Relaxed point defects in TiGeSi (C2/c)

Each is one defect in a periodic cell, named by the atoms that it adds and removes. Nearby atoms may have rearranged, and its site needn't be the most stable one. Unless it was free, the lattice is the bulk crystal's, which may come from another functional.

One interstitial O atom (Ge16OSi16Ti16), relaxed in r2SCAN with the lattice free:
49
Lattice="2.4642 8.4767 4.3037 2.4788 -8.5019 4.3439 9.8492 -0.0086 -0.0357" pbc="T T T"
Si 6.815 -0.422 1.014
Ti 4.282 1.068 1.016
Ge 9.246 -1.775 1.073
Ge 4.344 -1.727 1.119
Si 1.869 -0.313 1.106
Ti 9.238 1.025 1.064
Si 5.761 0.539 2.973
Ti 5.538 -5.348 3.247
Ti 10.468 -5.318 3.238
Si 8.012 -3.968 3.237
Ge 10.462 -2.528 3.227
Ti 8.023 -1.079 3.228
Si 10.472 0.276 3.228
Ge 3.061 1.763 3.226
Ge 8.057 1.759 3.234
Ti 5.546 3.219 3.222
Ti 10.476 3.18 3.212
Si 3.086 4.522 3.245
Si 7.998 4.525 3.225
Ge 5.562 5.991 3.244
Ge 10.465 5.954 3.221
Si 3.082 -3.967 3.257
Ge 5.57 -2.61 3.262
Ti 3.109 -1.027 3.282
O 4.93 -0.025 4.325
Ge 4.299 -6.04 5.406
Ge 9.245 -6.012 5.394
Si 6.775 -4.572 5.405
Si 11.712 -4.584 5.39
Ti 4.314 -3.268 5.429
Ti 9.234 -3.238 5.403
Ge 6.799 -1.813 5.424
Ge 11.653 -1.817 5.38
Si 9.237 -0.334 5.387
Ti 6.751 0.977 5.369
Ti 11.687 1.021 5.387
Ge 9.247 2.47 5.388
Ge 4.29 2.561 5.389
Si 6.778 3.918 5.393
Si 11.698 3.91 5.378
Ti 4.322 5.298 5.404
Ti 9.241 5.26 5.377
Si 4.1 -0.588 5.678
Si 7.991 0.263 7.545
Ge 5.516 1.678 7.532
Ge 10.463 1.717 7.542
Ti 5.579 -1.118 7.635
Ti 10.472 -1.083 7.551
Si 12.894 0.364 7.601

One interstitial B atom (BGe24Si24Ti24), relaxed in r2SCAN with the lattice free:
73
Lattice="2.4667 8.4575 4.3164 2.4868 -8.4628 4.3152 14.7602 -0.0175 -0.0275" pbc="T T T"
Ge 9.207 -1.765 1.042
Ti 9.283 1.032 1.037
Ti 14.104 1.027 1.012
Ge 14.172 -1.77 1.056
Ge 4.32 -1.75 1.06
Si 1.854 -0.309 1.058
Si 6.782 -0.313 1.051
Ti 4.311 1.044 1.058
Si 11.6 -0.488 1.23
Ti 5.554 -5.277 3.22
Ti 10.469 -5.259 3.204
Ti 15.38 -5.347 3.212
Si 3.1 -3.921 3.215
Si 8.003 -3.929 3.22
Si 12.933 -3.916 3.212
Ge 5.56 -2.488 3.214
Ge 10.449 -2.492 3.212
Ge 15.406 -2.512 3.203
Ti 3.086 -1.052 3.206
Ti 12.957 -1.068 3.239
Ti 8.018 -1.045 3.211
Si 5.589 0.336 3.177
Si 15.39 0.308 3.195
Ge 3.095 1.74 3.233
Ge 12.9 1.684 3.189
Ge 8.023 1.752 3.198
Ti 5.551 3.18 3.215
Ti 10.453 3.193 3.228
Ti 15.395 3.181 3.189
Si 3.094 4.531 3.22
Si 8 4.539 3.222
Si 12.93 4.574 3.208
Ge 5.554 5.971 3.225
Ge 10.452 5.985 3.198
Ge 15.397 5.969 3.207
Si 10.442 0.329 3.254
B 14.262 -7.491 4.145
Si 4.441 -0.37 5.262
Ge 14.068 2.529 5.261
Ge 4.348 -5.99 5.387
Ge 9.261 -5.988 5.366
Si 16.654 -4.55 5.352
Si 6.796 -4.549 5.38
Si 11.694 -4.524 5.379
Ti 4.335 -3.196 5.377
Ti 9.25 -3.197 5.377
Ti 14.172 -3.173 5.36
Ge 6.819 -1.782 5.37
Ge 11.692 -1.751 5.366
Ge 16.638 -1.761 5.357
Si 9.239 -0.321 5.385
Si 14.171 -0.32 5.384
Ti 6.799 1.038 5.361
Ti 11.712 1.036 5.383
Ti 16.628 1.032 5.37
Ge 4.342 2.482 5.388
Ge 9.237 2.472 5.378
Si 6.789 3.92 5.372
Si 11.682 3.936 5.369
Si 16.633 3.9 5.359
Ti 4.323 5.27 5.38
Ti 9.245 5.271 5.369
Ti 14.167 5.274 5.369
Ge 14.206 -5.838 5.465
Si 18.13 0.162 7.307
Ge 15.195 1.886 7.381
Ti 5.589 -1.063 7.53
Ti 10.492 -1.049 7.532
Ti 15.442 -0.995 7.536
Si 8.03 0.3 7.532
Si 12.935 0.292 7.53
Ge 5.6 1.761 7.535
Ge 10.48 1.75 7.531

One interstitial H atom (Ge24HSi24Ti24), relaxed in r2SCAN with the lattice free:
73
Lattice="2.4771 8.468 4.3096 2.4766 -8.4651 4.3044 14.7505 0.0004 -0.0219" pbc="T T T"
Ti 14.145 1.017 1.044
Ge 4.314 -1.768 1.059
Ge 9.156 -1.776 1.054
Ge 14.16 -1.775 1.059
Si 1.86 -0.336 1.064
Si 6.769 -0.327 1.059
Si 11.702 -0.102 1.102
Ti 4.316 1.023 1.06
Ti 9.244 1.015 1.054
Ti 5.556 -5.295 3.212
Ti 10.474 -5.291 3.201
Ti 15.395 -5.289 3.192
Si 3.099 -3.94 3.209
Si 8.012 -3.94 3.207
Si 12.932 -3.93 3.203
Ge 5.561 -2.503 3.204
Ge 10.469 -2.494 3.183
Ge 15.401 -2.502 3.207
Ti 3.096 -1.065 3.22
Ti 8.007 -1.058 3.223
Ti 12.933 -1.051 3.211
Si 5.556 0.295 3.212
Si 10.445 0.276 3.237
Si 15.392 0.292 3.198
Ge 3.102 1.723 3.219
Ge 8.01 1.733 3.208
Ge 12.932 1.742 3.213
Ti 5.558 3.168 3.211
Ti 10.471 3.173 3.211
Ti 15.389 3.163 3.201
Si 3.113 4.509 3.212
Si 8.01 4.526 3.209
Si 12.923 4.526 3.199
Ge 15.463 5.903 3.183
Ge 5.558 5.959 3.215
Ge 10.458 5.952 3.194
H 14.062 6.915 4.603
Ge 14.169 -5.941 5.35
Si 16.637 -4.564 5.346
Ti 16.627 1.025 5.349
Ge 4.341 -6.005 5.371
Ge 9.252 -6 5.356
Si 6.8 -4.569 5.36
Si 11.704 -4.562 5.357
Ti 4.348 -3.219 5.352
Ti 9.255 -3.207 5.356
Ti 14.171 -3.202 5.353
Ge 6.79 -1.773 5.372
Ge 11.702 -1.762 5.353
Ge 16.64 -1.77 5.376
Si 4.347 -0.337 5.362
Si 9.24 -0.337 5.38
Si 14.173 -0.333 5.355
Ti 6.795 1.021 5.366
Ti 11.711 1.021 5.365
Ge 4.345 2.465 5.37
Ge 9.247 2.464 5.364
Ge 14.169 2.452 5.358
Si 6.796 3.902 5.365
Si 11.706 3.896 5.363
Si 16.636 3.889 5.353
Ti 14.178 5.225 5.35
Ti 4.331 5.256 5.372
Ti 9.251 5.253 5.359
Ti 5.569 -1.061 7.527
Ti 10.492 -1.059 7.518
Ti 15.413 -1.046 7.547
Si 8.029 0.297 7.525
Si 12.948 0.302 7.515
Si 17.892 0.326 7.477
Ge 5.583 1.734 7.526
Ge 10.488 1.731 7.516
Ge 15.41 1.748 7.505

One interstitial Al atom (AlGe24Si24Ti24), relaxed in r2SCAN with the lattice free:
73
Lattice="2.5033 8.5201 4.3269 2.5077 -8.5219 4.328 14.8804 -0.0038 0.0012" pbc="T T T"
Si 7.009 -0.677 0.905
Ge 9.389 -1.857 1.125
Ge 4.347 -1.777 1.13
Ge 14.221 -1.805 1.129
Si 1.847 -0.361 1.135
Si 11.784 -0.36 1.126
Ti 9.293 0.98 1.125
Ti 14.25 0.991 1.134
Ti 4.324 1.005 1.183
Si 6.535 0.721 2.642
Ge 2.795 1.894 3.161
Ti 10.57 -5.354 3.285
Ti 15.485 -5.362 3.289
Ti 5.588 -5.325 3.287
Si 3.095 -3.996 3.263
Si 8.07 -3.977 3.302
Si 13.031 -3.996 3.288
Ge 10.591 -2.551 3.308
Ge 15.479 -2.555 3.27
Ge 5.561 -2.53 3.293
Ti 3.021 -1.133 3.25
Ti 8.142 -1.134 3.278
Ti 13.023 -1.092 3.293
Si 10.585 0.227 3.291
Si 15.468 0.22 3.288
Ge 13.028 1.725 3.293
Ti 5.593 3.202 3.282
Ti 10.593 3.212 3.299
Ti 15.469 3.205 3.273
Si 13.034 4.509 3.285
Si 3.098 4.55 3.294
Si 8.084 4.572 3.284
Ge 5.581 6.002 3.272
Ge 10.586 5.968 3.289
Ge 15.501 5.978 3.272
Ge 8.384 1.912 3.404
Si 4.661 0.699 3.879
Ge 4.233 -6.072 5.322
Ge 9.335 -5.914 5.397
Si 6.817 -4.604 5.449
Si 11.84 -4.595 5.443
Si 16.735 -4.612 5.428
Ti 4.345 -3.371 5.437
Ti 14.284 -3.271 5.449
Ge 6.775 -1.751 5.431
Ge 16.701 -1.849 5.438
Si 9.326 -0.365 5.445
Si 14.285 -0.361 5.444
Ti 6.867 1.019 5.367
Ge 14.295 2.433 5.448
Ti 14.29 5.247 5.45
Ti 4.359 5.287 5.437
Ge 14.275 -6.082 5.463
Ti 9.325 -3.236 5.458
Ge 11.831 -1.805 5.464
Ti 11.806 0.989 5.457
Ti 16.739 0.999 5.455
Ge 4.342 2.582 5.487
Si 6.858 3.916 5.45
Si 11.834 3.914 5.472
Si 16.727 3.926 5.459
Ti 9.339 5.228 5.463
Ge 9.442 2.478 5.568
Al 4.181 -0.703 5.689
Ge 5.548 1.598 7.533
Ti 10.555 -1.112 7.579
Ti 15.533 -1.095 7.611
Si 8.092 0.288 7.611
Si 13.092 0.306 7.577
Ge 15.536 1.71 7.625
Ti 5.675 -1.14 7.711
Si 17.966 0.319 7.676
Ge 10.616 1.644 7.676

One interstitial F atom (FGe24Si24Ti24), relaxed in r2SCAN with the lattice free:
73
Lattice="2.4913 8.5103 4.3264 2.4902 -8.5047 4.3165 14.795 0.001 -0.0002" pbc="T T T"
Ge 8.971 -1.734 1.002
Ge 4.324 -1.77 1.051
Ge 14.229 -1.787 1.083
Si 1.865 -0.33 1.056
Si 6.756 -0.28 1.059
Ti 4.323 1.038 1.055
Ti 14.189 1.023 1.054
Ti 9.253 1.062 1.054
Si 11.764 0.214 1.196
Ti 5.577 -5.307 3.212
Ti 10.519 -5.307 3.197
Ti 15.465 -5.284 3.197
Si 8.035 -3.953 3.203
Si 3.117 -3.943 3.199
Si 12.986 -3.928 3.232
Ge 5.585 -2.496 3.197
Ge 10.481 -2.504 3.167
Ge 15.475 -2.496 3.224
Ti 3.118 -1.051 3.213
Ti 8.023 -1.038 3.237
Si 10.474 0.235 3.247
Si 5.573 0.303 3.216
Si 15.445 0.291 3.216
Ge 3.118 1.743 3.224
Ge 8.031 1.763 3.218
Ge 12.981 1.784 3.245
Ti 5.575 3.192 3.208
Ti 10.498 3.197 3.222
Ti 15.433 3.17 3.228
Si 3.124 4.529 3.208
Si 8.02 4.552 3.21
Si 12.968 4.572 3.207
Ge 10.439 5.947 3.171
Ge 15.549 5.912 3.175
Ge 5.575 5.997 3.218
Ti 13.006 -1.023 3.277
F 13.966 7.089 4.997
Ti 4.381 -3.238 5.338
Ge 4.363 -6.027 5.379
Ge 9.283 -6.017 5.358
Ge 14.229 -5.812 5.358
Si 6.826 -4.583 5.365
Si 11.734 -4.563 5.368
Si 16.715 -4.561 5.368
Ti 9.286 -3.215 5.361
Ti 14.227 -3.157 5.371
Ge 6.816 -1.785 5.38
Ge 16.713 -1.767 5.393
Ge 11.707 -1.749 5.356
Si 4.373 -0.336 5.368
Si 9.263 -0.324 5.404
Si 14.211 -0.317 5.375
Ti 6.822 1.024 5.374
Ti 11.74 1.03 5.381
Ti 16.684 1.022 5.376
Ge 14.227 2.408 5.396
Ge 4.379 2.475 5.376
Ge 9.277 2.468 5.377
Si 6.82 3.925 5.372
Si 11.745 3.932 5.373
Si 16.7 3.896 5.379
Ti 14.274 5.124 5.385
Ti 4.345 5.278 5.376
Ti 9.255 5.261 5.366
Ti 5.6 -1.056 7.538
Ti 10.521 -1.048 7.539
Ti 15.435 -1.043 7.515
Si 8.058 0.305 7.547
Si 12.991 0.326 7.527
Si 17.98 0.345 7.498
Ge 5.615 1.754 7.539
Ge 10.52 1.758 7.532
Ge 15.506 1.759 7.554
